Relaxed structures from a DFT study of gaseous WCl4Br; name: bromotetrachlorotungsten

They can include metastable forms and fragments. An ion may have rearranged or come apart. Learned potentials proposed many of the starting structures.

The neutral form of WCl4Br (1 Br, 4 Cl and 1 W atoms, doublet), relaxed in ωB97X-D3(BJ):
6
pbc="F F F"
W -0.004 -0.018 -0.062
Cl 0.342 1.553 -1.602
Cl 2.239 -0.522 -0.056
Cl -2.242 0.501 -0.029
Cl -0.494 -2.152 -0.467
Br 0.158 0.639 2.216

The cation of WCl4Br (1 Br, 4 Cl and 1 W atoms, charge +1, singlet), relaxed in ωB97X-D3(BJ):
6
pbc="F F F"
W 0.016 -0.005 0.005
Cl 1.638 0.445 -1.413
Cl -0.181 -2.025 -0.927
Cl 0.293 -0.976 1.959
Cl 0.379 1.97 0.981
Br -2.144 0.59 -0.606

The anion of WCl4Br (1 Br, 4 Cl and 1 W atoms, charge -1, triplet), relaxed in ωB97X-D3(BJ):
6
pbc="F F F"
W -0.005 -0.015 -0.019
Cl 0.428 1.655 -1.51
Cl 1.698 -1.324 0.746
Cl -2.138 -0.375 0.703
Cl -0.357 -1.537 -1.824
Br 0.374 1.596 1.903
